Relaxed point defects in InGaSn2Al2Zn2N8 (Pc)

Each is one defect in a periodic cell, named by the atoms that it adds and removes. Nearby atoms may have rearranged, and its site needn't be the most stable one. Unless it was free, the lattice is the bulk crystal's, which may come from another functional.

One N vacancy (Al8Ga4In4N31Sn8Zn8, charge -1), loosely relaxed in r2SCAN+rVV10:
63
Lattice="8.4658 -5.6998 0.0119 -8.4658 -5.6998 -0.0119 1.7341 -5.6998 -8.2914" pbc="T T T"
N 0.746 -16.29 -8.196
N 0.718 -10.526 -8.167
Al 1.129 -12.332 -7.762
Al 5.277 -10.478 -7.768
Al -3.194 -10.418 -7.79
Al 1.247 -6.606 -7.714
N -0.449 -13.277 -7.333
N -4.771 -9.563 -7.181
N 3.711 -9.584 -7.162
Zn 4.039 -13.233 -6.771
Zn 8.307 -9.536 -6.703
Zn 4.047 -7.585 -6.747
Zn -0.121 -9.533 -6.609
N 6.531 -10.454 -6.361
N -1.953 -10.342 -6.369
N 2.286 -12.306 -6.273
N 2.365 -6.583 -6.236
In -1.27 -6.798 -5.88
In -1.466 -12.318 -5.695
Ga -5.672 -10.463 -5.687
Ga 2.805 -10.512 -5.678
N 5.195 -7.601 -5.096
N -3.243 -7.529 -5.114
N 1.131 -3.873 -5.088
N 1.18 -9.625 -5.036
Sn 5.73 -9.551 -4.697
Sn -2.76 -9.467 -4.685
Sn 1.471 -7.605 -4.675
Sn 1.54 -13.301 -4.637
N -4.439 -10.569 -4.157
N 4.032 -10.59 -4.135
N -0.108 -12.233 -4.049
N -0.116 -6.493 -4.017
Al 4.385 -6.68 -3.66
Al 0.277 -10.461 -3.597
Al -4.023 -6.66 -3.636
Al 0.27 -4.73 -3.618
N -1.307 -9.523 -3.19
N -1.312 -3.814 -3.192
N 2.791 -7.512 -3.074
N -5.623 -7.512 -3.038
Zn 3.136 -9.507 -2.624
Zn -1.024 -7.564 -2.594
Zn 7.421 -7.573 -2.564
Zn 3.158 -3.833 -2.591
N 5.614 -6.75 -2.284
N -2.828 -6.744 -2.198
N 1.41 -10.493 -2.097
N 1.414 -4.755 -2.123
In -2.341 -10.529 -1.579
Ga -6.549 -6.59 -1.551
Ga 1.881 -6.593 -1.586
In -2.366 -4.747 -1.559
N -4.208 -3.838 -0.975
N 0.226 -7.499 -0.942
N 4.317 -3.847 -0.918
N 0.235 -1.815 -0.908
Sn 0.655 -9.464 -0.481
Sn -3.639 -7.612 -0.534
Sn 4.854 -7.574 -0.497
Sn 0.666 -3.795 -0.47
N 3.066 -6.5 -0.059
N -5.318 -6.513 -0.007

One N vacancy (Al8Ga4In4N31Sn8Zn8, atomic moments summing to 0.6 μB), relaxed in r2SCAN+rVV10:
63
Lattice="8.4658 -5.6998 0.0119 -8.4658 -5.6998 -0.0119 1.7341 -5.6998 -8.2914" pbc="T T T"
N 0.744 -16.264 -8.214
N 0.725 -10.533 -8.199
Al 1.126 -12.336 -7.779
Al 5.268 -10.453 -7.773
Al -3.201 -10.422 -7.787
Al 1.289 -6.562 -7.77
N -0.457 -13.268 -7.346
N -4.778 -9.563 -7.187
N 3.696 -9.576 -7.172
Zn 4.02 -13.236 -6.763
Zn 8.309 -9.518 -6.711
Zn 4.041 -7.581 -6.75
Zn -0.125 -9.645 -6.632
N 6.519 -10.408 -6.369
N -1.966 -10.341 -6.366
N 2.274 -12.296 -6.28
N 2.336 -6.589 -6.254
In -1.337 -6.739 -5.888
In -1.479 -12.325 -5.703
Ga -5.679 -10.464 -5.692
Ga 2.792 -10.504 -5.689
N 1.149 -9.597 -5.071
N 5.181 -7.586 -5.082
N -3.256 -7.528 -5.117
N 1.128 -3.872 -5.098
Sn -2.775 -9.465 -4.687
Sn 5.711 -9.534 -4.698
Sn 1.498 -7.6 -4.66
Sn 1.53 -13.299 -4.645
N -4.443 -10.577 -4.157
N -0.118 -12.225 -4.061
N 4.016 -10.583 -4.143
N -0.132 -6.508 -4.08
Al 0.268 -10.453 -3.611
Al -4.038 -6.656 -3.643
Al 4.393 -6.677 -3.63
Al 0.261 -4.738 -3.642
N -1.316 -9.52 -3.202
N -1.317 -3.816 -3.207
N 2.799 -7.512 -3.059
N -5.632 -7.513 -3.048
Zn 3.142 -9.507 -2.618
Zn -1.026 -7.562 -2.611
Zn 7.423 -7.575 -2.579
Zn 3.145 -3.83 -2.605
N 5.615 -6.761 -2.223
N -2.832 -6.743 -2.214
N 1.413 -10.484 -2.115
N 1.405 -4.77 -2.14
In -2.348 -10.504 -1.586
Ga -6.547 -6.585 -1.568
Ga 1.89 -6.59 -1.577
In -2.362 -4.756 -1.578
N 0.23 -7.491 -0.96
N -4.191 -3.83 -0.959
N 4.304 -3.84 -0.932
N 0.238 -1.814 -0.933
Sn 0.66 -9.451 -0.5
Sn -3.646 -7.607 -0.547
Sn 4.839 -7.585 -0.466
Sn 0.666 -3.792 -0.492
N -5.325 -6.509 -0.012
N 3.084 -6.497 -0.04

One N vacancy (Al8Ga4In4N31Sn8Zn8, charge +2, atomic moments summing to 0.6 μB), loosely relaxed in r2SCAN+rVV10:
63
Lattice="8.4658 -5.6998 0.0119 -8.4658 -5.6998 -0.0119 1.7341 -5.6998 -8.2914" pbc="T T T"
N 4.874 -12.235 -8.27
N 0.75 -16.283 -8.209
N 0.761 -10.584 -8.182
Al 0.921 -12.388 -8.066
Al -3.181 -10.452 -7.768
Al 1.143 -6.659 -7.772
Al 5.281 -10.457 -7.74
N -0.482 -13.312 -7.359
N -0.441 -7.586 -7.345
N -4.776 -9.592 -7.184
N 3.687 -9.607 -7.16
Zn 4.207 -13.4 -6.806
Zn -0.155 -9.514 -6.719
Zn 8.333 -9.549 -6.712
Zn 4.02 -7.537 -6.737
N -1.959 -10.34 -6.353
N 6.512 -10.347 -6.34
N 2.289 -6.612 -6.269
In -1.463 -12.311 -5.724
Ga -5.684 -10.512 -5.696
In -1.451 -6.613 -5.72
Ga 2.855 -10.229 -5.568
N 1.131 -9.569 -5.087
N -3.306 -7.552 -5.087
N 5.181 -7.558 -5.08
N 1.146 -3.875 -5.098
Sn 1.589 -13.303 -4.665
Sn -2.779 -9.502 -4.672
Sn 5.744 -9.471 -4.663
Sn 1.53 -7.57 -4.621
N -4.452 -10.594 -4.15
N -0.068 -12.231 -4.105
N 4.047 -10.565 -4.106
N -0.119 -6.512 -4.061
Al 0.283 -10.451 -3.624
Al -4.047 -6.662 -3.61
Al 4.416 -6.668 -3.614
Al 0.287 -4.736 -3.614
N -1.307 -9.528 -3.205
N -1.291 -3.812 -3.178
N -5.619 -7.53 -3.025
N 2.836 -7.523 -3.017
Zn 3.142 -9.516 -2.561
Zn -1.018 -7.594 -2.625
Zn 7.49 -7.572 -2.574
Zn 3.141 -3.854 -2.613
N -2.812 -6.76 -2.191
N 5.667 -6.76 -2.217
N 1.427 -10.501 -2.13
N 1.422 -4.803 -2.11
In -2.328 -10.489 -1.568
Ga -6.568 -6.603 -1.563
In -2.35 -4.761 -1.583
Ga 1.924 -6.599 -1.548
N 0.296 -7.543 -0.946
N 4.287 -3.881 -0.931
N -4.155 -3.842 -0.926
N 0.269 -1.825 -0.943
Sn -3.7 -7.646 -0.56
Sn 0.662 -9.526 -0.497
Sn 4.854 -7.607 -0.541
Sn 0.666 -3.793 -0.495
N -5.334 -6.521 -0.008

One N vacancy (Al8Ga4In4N31Sn8Zn8, charge +1), loosely relaxed in r2SCAN+rVV10:
63
Lattice="8.4658 -5.6998 0.0119 -8.4658 -5.6998 -0.0119 1.7341 -5.6998 -8.2914" pbc="T T T"
N -3.565 -12.226 -8.289
N 4.88 -12.217 -8.282
N 0.775 -16.292 -8.225
N 0.797 -10.533 -8.222
Al 1.173 -12.317 -7.791
Al -3.177 -10.434 -7.757
Al 5.253 -10.431 -7.775
Al 1.05 -6.581 -7.582
N -0.412 -13.27 -7.359
N -0.463 -7.597 -7.335
N -4.76 -9.588 -7.172
N 3.683 -9.562 -7.192
Zn 4.019 -13.266 -6.748
Zn -0.117 -9.548 -6.723
Zn 8.324 -9.512 -6.706
Zn 4.026 -7.588 -6.736
N -1.945 -10.344 -6.353
N 6.51 -10.349 -6.373
N 2.296 -12.305 -6.276
N 2.302 -6.617 -6.236
In -1.448 -12.314 -5.74
Ga -5.67 -10.494 -5.684
Ga 2.772 -10.493 -5.725
In -1.481 -6.611 -5.693
N 1.135 -9.599 -5.073
N -3.29 -7.568 -5.09
N 5.193 -7.551 -5.066
N 1.138 -3.895 -5.095
Sn 1.55 -13.322 -4.66
Sn -2.761 -9.494 -4.676
Sn 5.667 -9.508 -4.708
Sn 1.531 -7.634 -4.6
N -0.099 -12.25 -4.052
N -4.438 -10.589 -4.145
N 4 -10.592 -4.149
N -0.11 -6.533 -4.064
Al 0.277 -10.466 -3.621
Al -4.034 -6.66 -3.636
Al 4.402 -6.667 -3.61
Al 0.287 -4.757 -3.622
N -1.301 -9.536 -3.192
N -1.33 -3.855 -3.23
N -5.613 -7.543 -3.058
N 2.826 -7.518 -2.996
Zn 7.304 -7.625 -2.785
Zn 3.165 -9.528 -2.606
Zn -1.004 -7.584 -2.577
Zn 3.144 -3.861 -2.593
N -2.82 -6.756 -2.214
N 5.637 -6.767 -2.185
N 1.419 -10.524 -2.105
N 1.405 -4.762 -2.104
In -2.327 -10.492 -1.573
Ga -6.381 -6.547 -1.606
In -2.307 -4.794 -1.554
Ga 1.893 -6.561 -1.526
N 0.27 -7.523 -0.95
N -4.154 -3.861 -0.94
N 4.32 -3.856 -0.936
Sn 0.684 -9.481 -0.478
Sn -3.608 -7.635 -0.543
Sn 4.802 -7.625 -0.519
Sn 0.631 -3.58 -0.544

One N vacancy (Al8Ga4In4N31Sn8Zn8, charge +3), relaxed in r2SCAN+rVV10:
63
Lattice="8.4658 -5.6998 0.0119 -8.4658 -5.6998 -0.0119 1.7341 -5.6998 -8.2914" pbc="T T T"
N -3.589 -12.211 -8.285
N 4.878 -12.227 -8.274
N 0.751 -16.277 -8.212
Al 0.869 -12.374 -8.159
N 0.754 -10.573 -8.191
Al -3.178 -10.439 -7.767
Al 1.138 -6.651 -7.772
Al 5.281 -10.452 -7.739
N -0.473 -13.306 -7.365
N -0.443 -7.582 -7.347
N -4.782 -9.586 -7.183
N 3.689 -9.592 -7.175
Zn 4.276 -13.43 -6.837
Zn -0.154 -9.506 -6.723
Zn 8.314 -9.546 -6.742
Zn 4.019 -7.525 -6.738
N -1.957 -10.324 -6.354
N 6.51 -10.345 -6.339
N 2.287 -6.607 -6.272
In -1.475 -12.299 -5.754
Ga -5.672 -10.518 -5.703
In -1.464 -6.614 -5.731
Ga 2.887 -10.115 -5.557
N 1.139 -9.561 -5.095
N 5.185 -7.554 -5.086
N -3.329 -7.549 -5.088
N 1.117 -3.922 -5.108
Sn -2.78 -9.5 -4.669
Sn 5.757 -9.462 -4.666
Sn 1.522 -7.555 -4.623
Sn 1.437 -13.474 -4.381
N -4.456 -10.588 -4.157
N -0.088 -12.21 -4.119
N 4.043 -10.553 -4.111
N -0.146 -6.536 -4.063
Al 0.296 -10.431 -3.626
Al 4.411 -6.665 -3.626
Al -4.049 -6.647 -3.616
Al 0.254 -4.791 -3.595
N -1.305 -9.53 -3.211
N -1.285 -3.802 -3.177
N -5.607 -7.529 -2.981
N 2.831 -7.513 -3.024
Zn 3.134 -9.498 -2.56
Zn -1.025 -7.611 -2.629
Zn 3.171 -3.901 -2.586
Zn 7.446 -7.563 -2.543
N -2.811 -6.751 -2.186
N 5.655 -6.747 -2.225
N 1.428 -10.496 -2.128
N 1.419 -4.801 -2.118
In -2.32 -10.483 -1.571
In -2.373 -4.737 -1.588
Ga -6.568 -6.572 -1.511
Ga 1.93 -6.597 -1.547
N 0.303 -7.538 -0.954
N 0.265 -1.816 -0.95
N 4.296 -3.88 -0.925
N -4.169 -3.826 -0.929
Sn -3.706 -7.646 -0.561
Sn 0.658 -9.516 -0.495
Sn 4.858 -7.598 -0.547
Sn 0.66 -3.788 -0.503
